Relaxed surfaces of FeCoTi2 (Fm-3m)

Miller indices refer to the conventional cell with roughly a = 5.9 Å. A slab's termination, or an adsorbate's site, needn't be the most stable one. Unless it was free, the lattice is the bulk crystal's, which may come from another functional.

A (110) slab (5 Co, 5 Fe and 10 Ti atoms, net moment 4.1 μB), relaxed in r2SCAN:
20
Lattice="4.2154 0 0 0 5.9615 0 0 0 23.1308" pbc="T T F"
Ti 2.108 1.503 7.338
Ti 2.108 4.459 7.338
Fe 0 0 7.49
Co 0 2.981 7.519
Co 2.108 0 9.463
Ti 0 1.489 9.457
Fe 2.108 2.981 9.456
Ti 0 4.472 9.457
Fe 0 0 11.565
Ti 2.108 1.49 11.565
Co 0 2.981 11.565
Ti 2.108 4.471 11.565
Co 2.108 0 13.668
Ti 0 1.489 13.673
Fe 2.108 2.981 13.675
Ti 0 4.472 13.673
Fe 0 0 15.641
Co 0 2.981 15.612
Ti 2.108 1.503 15.793
Ti 2.108 4.459 15.793

A (111) slab (6 Co, 6 Fe and 12 Ti atoms, net moment 6.1 μB), relaxed in r2SCAN:
24
Lattice="4.2154 0 0 0 7.3013 0 0 0 25.0256" pbc="T T F"
Co 0 2.475 7.697
Ti 2.108 1.135 8.185
Ti 0 5 8.186
Fe 2.108 3.619 8.99
Fe 0 0.039 9.147
Ti 2.108 6.077 9.864
Ti 0 2.44 9.96
Co 0 4.875 10.747
Co 2.108 1.219 10.769
Ti 2.108 3.663 11.665
Ti 0 7.291 11.661
Fe 0 2.434 12.513
Fe 2.108 6.084 12.513
Ti 2.108 1.204 13.361
Ti 0 4.878 13.365
Co 2.108 3.649 14.256
Co 0 7.294 14.278
Ti 0 2.427 15.065
Ti 2.108 6.092 15.162
Fe 0 4.829 15.879
Fe 2.108 1.249 16.036
Ti 2.108 3.732 16.841
Ti 0 7.169 16.839
Co 0 2.393 17.328

A (331) slab (16 Co, 16 Fe and 32 Ti atoms, net moment 14.4 μB), relaxed in r2SCAN:
64
Lattice="8.4308 0 0 2.1077 9.1873 0 0 0 25.6413" pbc="T T F"
Ti 1.984 1.486 7.738
Ti 6.444 1.482 7.746
Co 4.215 2.641 7.672
Fe 4.224 0.08 8.063
Fe 8.426 0.002 8.238
Ti 8.457 7.729 8.351
Ti 4.19 7.754 8.354
Co 2.101 6.327 8.89
Co 6.33 6.369 8.853
Ti 8.417 4.802 8.969
Ti 4.226 4.868 8.979
Fe 2.133 3.381 9.412
Fe 6.299 3.367 9.427
Ti 4.213 1.936 9.826
Ti 8.432 1.971 9.757
Co 2.108 0.489 10.08
Co 6.322 0.483 10.082
Ti 2.105 8.226 10.445
Ti 6.326 8.217 10.423
Fe 4.219 6.789 10.765
Fe 8.427 6.769 10.75
Ti 2.107 5.319 11.078
Ti 6.323 5.318 11.073
Co 4.216 3.899 11.439
Co 8.43 3.898 11.425
Ti 2.1 2.419 11.818
Ti 6.331 2.417 11.813
Fe 4.214 0.959 12.179
Fe 8.432 0.972 12.164
Ti 4.216 8.698 12.489
Ti 8.43 8.701 12.495
Co 2.104 7.251 12.832
Co 6.326 7.255 12.809
Ti 8.432 5.805 13.146
Ti 4.215 5.808 13.152
Fe 6.322 4.347 13.477
Fe 2.109 4.36 13.463
Ti 4.223 2.9 13.823
Ti 8.423 2.902 13.829
Co 2.107 1.42 14.202
Co 6.324 1.421 14.216
Ti 0 0.001 14.568
Ti 4.216 0 14.564
Fe 4.212 7.717 14.876
Fe 8.435 7.737 14.891
Ti 2.105 6.289 15.218
Ti 6.326 6.28 15.197
Co 4.215 4.83 15.561
Co 8.432 4.836 15.559
Ti 2.11 3.383 15.816
Ti 6.322 3.348 15.884
Fe 4.191 1.938 16.229
Fe 8.455 1.952 16.214
Ti 2.097 0.451 16.662
Ti 6.336 0.517 16.672
Co 2.1 8.137 16.788
Co 6.33 8.18 16.752
Ti 4.241 6.752 17.288
Ti 8.404 6.778 17.291
Fe 6.328 5.316 17.403
Fe 2.099 5.238 17.579
Ti 4.339 3.833 17.903
Ti 8.31 3.836 17.896
Co 2.108 2.678 17.969

A (211) slab (9 Co, 9 Fe and 18 Ti atoms, net moment 10.4 μB), relaxed in r2SCAN:
36
Lattice="4.2154 0 0 0 10.3256 0 0 0 24.4351" pbc="T T F"
Ti 2.108 0.845 7.415
Fe 2.108 3.442 7.517
Ti 2.108 6.055 7.453
Co 2.108 8.579 7.596
Ti 0 7.779 8.5
Fe 0 0.045 8.597
Ti 0 2.599 8.553
Co 0 5.184 8.605
Co 2.108 1.679 9.776
Ti 2.108 4.269 9.784
Fe 2.108 6.837 9.752
Ti 2.108 9.446 9.796
Ti 0 0.858 11.006
Fe 0 3.42 11.009
Ti 0 6.014 10.981
Co 0 8.582 10.995
Fe 2.108 0 12.218
Ti 2.108 2.586 12.223
Co 2.108 5.163 12.218
Ti 2.108 7.739 12.212
Co 0 1.744 13.441
Fe 0 6.905 13.426
Ti 0 9.467 13.429
Ti 0 4.312 13.454
Ti 2.108 0.88 14.639
Fe 2.108 3.488 14.683
Ti 2.108 6.056 14.651
Co 2.108 8.647 14.659
Co 0 5.141 15.83
Fe 0 10.28 15.838
Ti 0 2.546 15.935
Ti 0 7.727 15.882
Co 2.108 1.746 16.839
Fe 2.108 6.884 16.918
Ti 2.108 4.271 16.982
Ti 2.108 9.48 17.02
